Relaxed structures from a DFT study of the etch step (*N)2SiF2 + Cl2(g) → (*N)SiClF2 + *NCl (Cl2 breaking the Si-N back bond; once the site has reacted with 1 HF; the site also has a dative bond to *NH2) on β-Si3N4(0001) with 6.0 NH2 and 6.0 NH per nm²

They can include metastable forms and reference structures, such as a clean host or a free molecule. Learned potentials proposed many of the starting structures, and made any amorphous part.

A slab (Cl2F2H44N68Si45), relaxed in r2SCAN+rVV10 with the first 60 atoms held:
161
Lattice="13.1581 0 0 -6.5791 11.3953 0 0 0 25" pbc="T T F"
H 10.907 0.976 6
H 6.859 1.361 6
H 1.971 1.461 6
H 4.328 4.775 6
H 0.28 5.159 6
H 8.55 5.26 6
H -2.251 8.573 6
H 6.859 8.958 6
H 1.971 9.058 6
H 4.546 1.866 6.36
H -0.657 2.727 6.36
H 9.268 3.005 6.359
H -2.033 5.664 6.36
H 5.922 6.525 6.36
H 2.69 6.803 6.359
H 4.546 9.463 6.36
H -0.657 10.323 6.36
H -3.89 10.602 6.359
N 8.772 0 7.197
Si 10.487 0.212 7.197
Si 7.731 1.378 7.197
Si 1.52 2.207 7.197
N -0.203 2.392 7.197
N 4.609 2.426 7.197
N 8.752 2.779 7.197
N 2.193 3.798 7.197
Si 3.908 4.011 7.197
Si 1.152 5.177 7.197
Si 8.099 6.006 7.197
N -1.97 6.225 7.197
N 6.376 6.19 7.197
N 2.173 6.577 7.197
N -4.386 7.597 7.197
Si -2.672 7.809 7.197
Si 7.731 8.975 7.197
Si 1.52 9.804 7.197
N -0.203 9.989 7.197
N 4.609 10.023 7.197
N -4.406 10.375 7.197
N 4.386 0 8.649
N 10.985 1.02 8.649
N 1.97 1.372 8.649
N 6.782 1.406 8.649
Si 5.059 1.591 8.649
Si -1.152 2.42 8.649
Si 9.251 3.586 8.649
N -2.193 3.798 8.649
N 4.406 4.818 8.649
N 0.203 5.205 8.649
N 8.549 5.171 8.649
Si -1.52 5.39 8.649
Si 5.427 6.218 8.649
Si 2.672 7.384 8.649
N 4.386 7.597 8.649
N -2.173 8.617 8.649
N 1.97 8.969 8.649
N 6.782 9.003 8.649
Si 5.059 9.188 8.649
Si -1.152 10.017 8.649
Si -3.908 11.183 8.649
N 8.767 0.021 10.12
Si 10.486 0.215 10.104
Si 7.735 1.41 10.106
N -0.229 2.409 10.118
N 4.604 2.423 10.086
N 8.769 2.807 10.106
Si 3.898 4.005 10.117
Si 1.157 5.183 10.131
Si 8.086 5.991 10.1
N -1.941 6.215 10.104
N 6.363 6.173 10.084
N 2.175 6.589 10.093
N 8.773 7.572 10.125
Si -2.669 7.798 10.097
Si 7.735 8.951 10.089
Si 1.507 9.827 10.088
N -0.214 9.999 10.083
N 4.617 10.031 10.084
N -4.331 10.294 10.051
Si 1.497 2.16 10.156
N 2.178 3.774 10.208
N 1.852 1.193 11.518
Si 5.414 6.231 11.535
Si 2.679 7.455 11.517
N -2.193 8.643 11.538
N 1.932 9.002 11.535
N 6.784 9.009 11.528
Si 5.06 9.203 11.547
Si -1.144 10.016 11.542
Si -3.836 11.148 11.451
N 4.419 0.017 11.634
N 10.94 1.036 11.565
N 6.783 1.462 11.552
Si 5.065 1.63 11.556
Si -1.173 2.397 11.564
Si 9.257 3.61 11.576
N 4.374 4.841 11.566
N 8.56 5.188 11.556
N 0.242 5.251 11.628
Si -1.495 5.405 11.579
N 4.392 7.616 11.591
N -2.162 3.804 11.707
F 6.426 11.353 12.743
N 4.53 2.518 12.908
H 0.704 3.111 12.908
N -2.067 6.299 12.912
N 6.454 6.276 12.878
N 2.211 6.671 12.938
N -0.175 10.003 12.936
N 4.405 9.998 12.903
Si 10.425 0.215 13.022
Si 7.691 1.396 13.025
N 0.005 2.357 12.981
N 8.735 2.755 12.959
Si 8.137 6.069 12.992
Si -2.691 7.882 13.01
Si 7.666 8.991 13.01
Si 1.518 9.821 13.015
N -4.479 10.464 12.963
Si 3.96 4.111 13.083
Si 1.109 5.413 13.138
N -4.39 7.68 13.147
N 8.717 0.027 13.158
Si 1.148 0.834 13.158
N 2.218 4.086 13.538
H 4.081 1.887 13.562
H 9.494 2.711 13.637
H -2.461 5.676 13.618
H 2.976 6.63 13.609
H 6.096 6.918 13.585
H 3.963 9.356 13.557
H -3.722 10.388 13.649
H -0.518 10.686 13.611
H -0.53 2.548 13.831
F 2.465 1.348 13.963
N 10.857 1.151 14.404
N 6.672 1.316 14.413
N 4.591 4.998 14.411
N 8.681 5.261 14.416
H -0.692 6.168 14.441
N -2.282 8.791 14.41
N 6.649 8.855 14.381
H 5.588 5.133 14.457
N 0.05 5.49 14.464
N 2.057 9.034 14.455
H 6.008 9.625 14.524
H 5.999 2.051 14.571
H 8.379 4.307 14.554
H -1.321 9.015 14.614
H 1.715 8.113 14.676
H 11.755 0.941 14.849
H 10.149 1.113 15.125
Cl 2.102 3.645 15.244
H -2.818 8.596 15.244
H 7.172 8.726 15.238
H 7.117 1.026 15.271
H 4.192 4.794 15.314
H 8.618 5.797 15.27
H 2.091 9.627 15.272
Cl 0.516 0.433 15.425
H 0.398 5.292 15.386

A slab (Cl2F2H44N68Si45), relaxed in r2SCAN+rVV10 with the first 60 atoms held:
161
Lattice="13.1581 0 0 -6.5791 11.3953 0 0 0 25" pbc="T T F"
H 10.907 0.976 6
H 6.859 1.361 6
H 1.971 1.461 6
H 4.328 4.775 6
H 0.28 5.159 6
H 8.55 5.26 6
H -2.251 8.573 6
H 6.859 8.958 6
H 1.971 9.058 6
H 4.546 1.866 6.36
H -0.657 2.727 6.36
H 9.269 3.005 6.359
H -2.033 5.664 6.36
H 5.922 6.525 6.36
H 2.689 6.803 6.359
H 4.546 9.463 6.36
H -0.657 10.323 6.36
H -3.89 10.602 6.359
N 8.772 0 7.197
Si 10.487 0.212 7.197
Si 7.731 1.379 7.197
Si 1.52 2.207 7.197
N -0.203 2.392 7.197
N 4.609 2.426 7.197
N 8.752 2.779 7.197
N 2.193 3.798 7.197
Si 3.908 4.011 7.197
Si 1.152 5.177 7.197
Si 8.099 6.006 7.197
N -1.97 6.225 7.197
N 6.376 6.191 7.197
N 2.173 6.577 7.197
N -4.386 7.597 7.197
Si -2.672 7.809 7.197
Si 7.731 8.975 7.197
Si 1.52 9.804 7.197
N -0.203 9.989 7.197
N 4.609 10.023 7.197
N -4.406 10.375 7.197
N 4.386 0 8.649
N 10.985 1.02 8.649
N 1.97 1.372 8.649
N 6.783 1.406 8.649
Si 5.059 1.591 8.649
Si -1.152 2.42 8.649
Si 9.251 3.586 8.649
N -2.193 3.799 8.649
N 4.406 4.818 8.649
N 0.203 5.205 8.649
N 8.549 5.171 8.649
Si -1.52 5.389 8.649
Si 5.427 6.218 8.649
Si 2.672 7.384 8.649
N 4.386 7.597 8.649
N -2.173 8.617 8.649
N 1.97 8.969 8.649
N 6.782 9.003 8.649
Si 5.059 9.188 8.649
Si -1.152 10.017 8.649
Si -3.908 11.183 8.649
N 8.764 0.006 10.12
Si 10.479 0.219 10.108
Si 7.737 1.4 10.1
Si 1.491 2.221 10.099
N 4.6 2.414 10.086
N -0.225 2.473 10.1
N 8.745 2.8 10.09
Si 3.916 4.007 10.118
Si 1.151 5.19 10.13
Si 8.076 5.989 10.104
N -1.929 6.227 10.089
N 6.349 6.173 10.096
N 2.185 6.586 10.093
N 8.78 7.564 10.118
Si -2.662 7.795 10.1
Si 7.747 8.941 10.092
Si 1.511 9.813 10.093
N -0.209 9.975 10.086
N 4.628 10.029 10.095
N -4.333 10.301 10.076
N 2.198 3.791 10.201
N 1.869 1.21 11.515
Si 5.083 1.591 11.531
Si 2.683 7.428 11.529
N 1.966 8.992 11.544
Si 5.094 9.188 11.545
Si -3.799 11.087 11.527
N 10.892 1.081 11.556
N 6.795 1.447 11.554
Si -1.198 2.471 11.579
Si 9.223 3.61 11.555
N 10.926 3.847 11.6
N 4.388 4.805 11.591
N 0.242 5.245 11.617
N 8.495 5.168 11.559
Si -1.502 5.406 11.556
Si 5.415 6.214 11.563
N 4.395 7.611 11.635
N -2.173 8.6 11.554
N 6.811 8.938 11.551
Si -1.134 9.975 11.55
N -2.132 11.392 11.603
Cl 0.331 0.406 11.839
N 4.439 2.421 12.864
N 8.731 2.741 12.946
N 6.426 6.242 12.933
N -2.05 6.258 12.919
N 2.223 6.566 12.914
N -0.147 9.991 12.936
N 4.574 10.1 12.898
N -4.248 10.231 12.943
Si 10.442 0.267 13.024
Si 7.705 1.377 13.028
Si 8.114 6.006 13.024
Si -2.688 7.839 13.047
Si 7.754 8.945 13.015
Si 1.547 9.806 13.018
N -0.386 2.693 13.054
Si 3.952 4.031 13.091
Si 1.136 5.275 13.122
N 8.746 0.006 13.185
H 0.529 2.333 13.242
N 8.771 7.586 13.168
H 4.151 1.788 13.597
H 9.484 2.695 13.633
H -0.613 3.486 13.638
H -2.493 5.626 13.586
H 2.909 6.68 13.648
H 6.07 6.874 13.646
H 4.277 9.477 13.647
H -0.505 10.645 13.63
N 2.264 4.014 13.669
H -4.221 10.825 13.764
N 10.862 1.127 14.448
N 6.671 1.309 14.41
H 5.726 4.749 14.438
N 8.671 5.193 14.431
H -0.702 6.04 14.363
N 2.104 8.98 14.436
N 6.768 9.002 14.427
H 11.777 1.546 14.537
N 4.73 4.592 14.515
N 0.098 5.43 14.477
N -2.135 8.472 14.546
H 6.034 2.074 14.588
H 8.403 4.242 14.628
H 1.686 8.083 14.64
H -1.145 8.682 14.571
H 6.164 9.801 14.555
H -2.636 9.27 14.91
H 4.324 5.34 15.06
Si 2.127 3.324 15.205
H 10.495 0.777 15.32
H 7.137 1.038 15.265
H 8.788 5.752 15.263
H 7.256 8.773 15.283
H 2.093 9.563 15.262
F 3.134 2.111 15.412
H 0.515 5.542 15.39
F 0.733 2.652 15.536
Cl 2.403 4.591 16.803

A slab (Cl2F2H44N68Si45), relaxed in r2SCAN+rVV10 with the first 60 atoms held:
161
Lattice="13.1581 0 0 -6.5791 11.3953 0 0 0 25" pbc="T T F"
H 10.907 0.976 6
H 6.859 1.361 6
H 1.971 1.461 6
H 4.328 4.775 6
H 0.28 5.159 6
H 8.55 5.26 6
H -2.251 8.573 6
H 6.859 8.958 6
H 1.971 9.058 6
H 4.546 1.866 6.36
H -0.657 2.727 6.36
H 9.269 3.005 6.359
H -2.033 5.664 6.36
H 5.922 6.525 6.36
H 2.689 6.803 6.359
H 4.546 9.463 6.36
H -0.657 10.323 6.36
H -3.89 10.602 6.359
N 8.772 0 7.197
Si 10.487 0.212 7.197
Si 7.731 1.379 7.197
Si 1.52 2.207 7.197
N -0.203 2.392 7.197
N 4.609 2.426 7.197
N 8.752 2.779 7.197
N 2.193 3.798 7.197
Si 3.908 4.011 7.197
Si 1.152 5.177 7.197
Si 8.099 6.006 7.197
N -1.97 6.225 7.197
N 6.376 6.191 7.197
N 2.173 6.577 7.197
N -4.386 7.597 7.197
Si -2.672 7.809 7.197
Si 7.731 8.975 7.197
Si 1.52 9.804 7.197
N -0.203 9.989 7.197
N 4.609 10.023 7.197
N -4.406 10.375 7.197
N 4.386 0 8.649
N 10.985 1.02 8.649
N 1.97 1.372 8.649
N 6.783 1.406 8.649
Si 5.059 1.591 8.649
Si -1.152 2.42 8.649
Si 9.251 3.586 8.649
N -2.193 3.799 8.649
N 4.406 4.818 8.649
N 0.203 5.205 8.649
N 8.549 5.171 8.649
Si -1.52 5.389 8.649
Si 5.427 6.218 8.649
Si 2.672 7.384 8.649
N 4.386 7.597 8.649
N -2.173 8.617 8.649
N 1.97 8.969 8.649
N 6.782 9.003 8.649
Si 5.059 9.188 8.649
Si -1.152 10.017 8.649
Si -3.908 11.183 8.649
N 8.764 0.005 10.119
Si 10.479 0.219 10.108
Si 7.737 1.399 10.1
Si 1.491 2.221 10.099
N 4.6 2.415 10.084
N -0.225 2.473 10.1
N 8.746 2.8 10.089
Si 3.916 4.008 10.12
Si 1.151 5.19 10.13
Si 8.075 5.989 10.104
N -1.931 6.226 10.089
N 6.348 6.171 10.098
N 2.186 6.585 10.092
N 8.78 7.564 10.119
Si -2.662 7.796 10.1
Si 7.747 8.942 10.093
Si 1.51 9.812 10.094
N -0.21 9.977 10.086
N 4.629 10.029 10.095
N -4.332 10.302 10.076
N 2.197 3.791 10.201
N 1.868 1.211 11.515
Si 5.085 1.595 11.529
Si 2.688 7.426 11.526
N 1.964 8.987 11.545
Si 5.096 9.188 11.545
Si -3.799 11.089 11.527
N 4.447 0 11.604
N 10.892 1.08 11.556
N 6.796 1.446 11.553
Si -1.2 2.47 11.577
Si 9.222 3.61 11.555
N 10.925 3.847 11.6
N 4.384 4.804 11.595
N 0.239 5.248 11.617
N 8.494 5.168 11.56
Si -1.504 5.406 11.556
Si 5.414 6.21 11.566
N 4.399 7.611 11.633
N -2.173 8.601 11.554
N 6.813 8.938 11.552
Si -1.135 9.977 11.55
Cl 0.331 0.405 11.839
N 4.443 2.43 12.858
N 8.732 2.74 12.945
N 6.423 6.237 12.939
N -2.049 6.259 12.92
N 2.242 6.549 12.906
N -0.147 9.993 12.936
N 4.574 10.099 12.898
N -4.246 10.231 12.943
Si 10.442 0.266 13.025
Si 7.706 1.376 13.027
Si 8.114 6.005 13.026
Si -2.689 7.839 13.047
Si 7.756 8.948 13.016
Si 1.546 9.805 13.018
N -0.386 2.689 13.054
Si 3.932 4.031 13.096
Si 1.135 5.28 13.117
N 8.746 0.005 13.186
H 0.552 2.369 13.208
N 8.77 7.586 13.169
H 4.146 1.786 13.58
H 9.484 2.696 13.634
H -0.618 3.487 13.629
H -2.49 5.628 13.59
H 2.937 6.653 13.635
H 6.071 6.882 13.643
H 4.278 9.476 13.646
H -0.503 10.652 13.627
N 2.237 3.987 13.66
H -4.213 10.825 13.764
N 10.865 1.127 14.447
N 6.669 1.311 14.407
N 8.674 5.191 14.432
H -0.687 6.08 14.365
N 2.103 8.972 14.431
N 6.769 9.005 14.426
H 11.78 1.548 14.532
N 4.676 4.626 14.523
H 5.658 4.857 14.471
N 0.116 5.476 14.481
N -2.135 8.476 14.545
H 6.032 2.078 14.575
H 8.392 4.244 14.629
H 1.692 8.068 14.62
H -1.148 8.696 14.564
H 6.166 9.806 14.551
H -2.643 9.269 14.909
H 4.199 5.267 15.138
Si 2.036 3.362 15.219
H 10.499 0.781 15.321
H 7.135 1.05 15.266
H 8.785 5.751 15.264
H 7.257 8.781 15.283
H 2.081 9.546 15.263
H 0.538 5.597 15.391
F 0.587 2.851 15.594
Cl 3.158 1.711 15.715
F 2.333 4.449 16.345
